Relaxed structures from a DFT study of these cases:
- the reaction Hf(acac)2* + F* + Hacac(g) → Hf(acac)3* + HF(g) at a top Hf atom (originally bonded to 6 F) on amorphous HfF4
- the reaction Hf(acac)3* + F* → Hf vacancy + HfF(acac)3(g) at a top Hf atom (originally bonded to 6 F) on amorphous HfF4
- the reaction Hf* + 4 F* → Hf vacancy + HfF4(g) at a top Hf atom (originally bonded to 6 F) on amorphous HfF4
- the reaction Hf* + 4 F* + 3 Hacac(g) → Hf vacancy + HfF(acac)3(g) + 3 HF(g) at a top Hf atom (originally bonded to 6 F) on amorphous HfF4
- the reaction Hf(acac)2* + F* + Sn(acac)2(g) → Hf(acac)3* + SnF(acac)(g) at a top Hf atom (originally bonded to 6 F) on amorphous HfF4
- the reaction Hf* + 4 F* + 3 Sn(acac)2(g) → Hf vacancy + HfF(acac)3(g) + 3 SnF(acac)(g) at a top Hf atom (originally bonded to 6 F) on amorphous HfF4
- a top Hf atom (originally bonded to 6 F) carrying 2 acac (the surface has 2 F fewer) on amorphous HfF4
- a top Hf atom (originally bonded to 6 F) carrying 3 acac (the surface has 3 F fewer) on amorphous HfF4

They can include metastable forms and reference structures, such as a clean host or a free molecule. Learned potentials proposed many of the starting structures, and made any amorphous part.

A slab (C15F81H21Hf21O6), relaxed in r2SCAN+rVV10 with the first 41 atoms held:
144
Lattice="11.8 0 0 0 11.8 0 0 0 30" pbc="T T F"
F 5.717 9.584 6
F 1.492 7.548 6.907
F 9.397 2.659 7.144
F 1.214 11.111 7.293
F 5.964 4.958 7.647
F 2.848 3.16 7.697
F 9.274 11.02 7.718
F 5.382 11.571 7.737
F 3.58 6.214 7.822
F 3.494 8.928 7.803
Hf 5.394 9.531 7.841
F 5.854 7.575 8.051
F 11.416 1.073 8.326
F 5.754 2.096 8.572
F 0.294 3.442 8.555
F 7.288 9.639 8.612
F 8.407 6.707 8.658
Hf 2.073 7.484 8.687
Hf 10.201 2.698 8.822
F 10.072 4.825 8.817
F 11.653 7.276 8.796
F 3.118 0.094 8.944
F 1.584 5.478 9.087
Hf 5.205 5.897 9.073
Hf 1.021 11.507 9.11
F 1.482 9.423 9.271
Hf 2.189 3.504 9.42
Hf 8.826 10.73 9.517
Hf 5.036 0.693 9.615
F 9.318 0.978 9.594
F 9.474 8.8 9.646
Hf 9.971 6.732 9.745
F 4.931 10.3 9.732
F 11.016 10.793 9.744
F 8.427 3.249 9.844
F 3.878 7.447 9.807
F 1.375 1.622 9.867
F 7.02 11.754 9.894
F 3.743 4.77 10.005
F 3.712 2.307 10.123
F 6.196 4.356 10.172
F 6.213 6.875 10.547
F 10.891 2.746 10.853
F 11.071 5.308 10.907
F 1.476 7.298 10.864
F 1.741 11.197 11.107
F 6.076 1.967 11.181
F 8.619 6.484 11.226
F 1.334 3.878 11.331
F 10.877 7.695 11.418
F 4.176 0.21 11.482
F 7.518 8.938 11.509
Hf 7.375 3.445 11.566
F 9.053 11.143 11.553
F 8.51 1.743 12.045
F 11.353 0.541 12.107
F 9.26 4.172 12.291
Hf 11.377 3.944 12.412
F 6.839 5.156 12.44
F 2.359 9.1 12.428
Hf 7.043 7.309 12.452
Hf 0.687 7.757 12.687
F 11.766 9.681 12.655
Hf 2.904 11.037 12.767
F 5.086 6.883 12.934
F 4.667 10.031 12.886
Hf 9.741 0.492 13.118
F 2.399 1.288 13.067
F 11.738 5.76 13.222
F 3.976 4.399 13.336
F 2.305 6.598 13.328
F 6.888 2.976 13.539
F 10.548 2.477 13.562
F 4.691 1.64 13.676
F 1.128 3.432 13.716
F 8.361 6.86 13.744
F 9.566 10.377 13.789
F 6.435 11.593 13.929
F 10.851 7.972 14.023
F 6.618 8.701 13.961
F 1.362 10.992 14.084
Hf 3.088 2.81 14.342
F 8.404 1.122 14.611
F 1.21 8.525 14.598
F 10.994 0.146 14.747
Hf 3.898 6.269 14.655
F 4.181 8.358 14.682
F 3.71 11.151 14.715
Hf 11.408 9.867 14.794
Hf 6.374 1.621 14.998
Hf 5.443 10.016 14.971
F 5.617 5.724 15.269
F 2.78 4.581 15.363
H 9.097 5.564 15.363
F 4.813 2.903 15.594
F 2.342 1.874 15.814
F 7.339 10.1 15.925
F 9.93 9.241 15.999
F 5.566 0.191 16.146
H 7.755 5.261 16.439
C 8.83 5.436 16.418
F 3.216 6.802 16.357
F 7.2 2.431 16.512
O 0.482 10.245 16.577
F 4.968 9.511 16.75
H 9.373 4.59 16.833
H 2.924 11.58 16.944
O 8.333 7.661 17
C 9.158 6.712 17.114
H 9.413 2.179 17.18
O 9.81 11.355 17.279
C 0.918 11.138 17.397
Hf 8.517 9.722 17.578
C 10.539 0.493 17.74
H 2.709 10.031 17.733
C 2.366 11.066 17.731
H 11.036 5.969 17.845
C 0.123 0.355 17.914
C 10.363 6.815 17.859
C 9.871 1.778 18.088
H 0.638 1.144 18.446
H 10.562 2.505 18.508
H 6.221 1.758 18.579
O 7.582 11.341 18.562
H 4.516 7.785 18.662
C 10.698 7.889 18.655
H 2.59 11.558 18.676
H 9.04 1.586 18.768
O 7.012 8.828 18.752
O 9.948 8.945 18.789
H 0.759 8.768 19.128
C 6.487 11.55 19.203
H 0.744 7.002 19.319
C 5.924 9.195 19.31
C 0.161 7.911 19.449
C 6.177 1.178 19.504
C 4.95 8.108 19.614
C 5.633 10.53 19.595
H 5.202 1.296 19.973
H 5.468 7.25 20.041
H 4.71 10.775 20.098
H 6.944 1.583 20.169
H 4.151 8.441 20.275
H 11.727 8.06 20.505
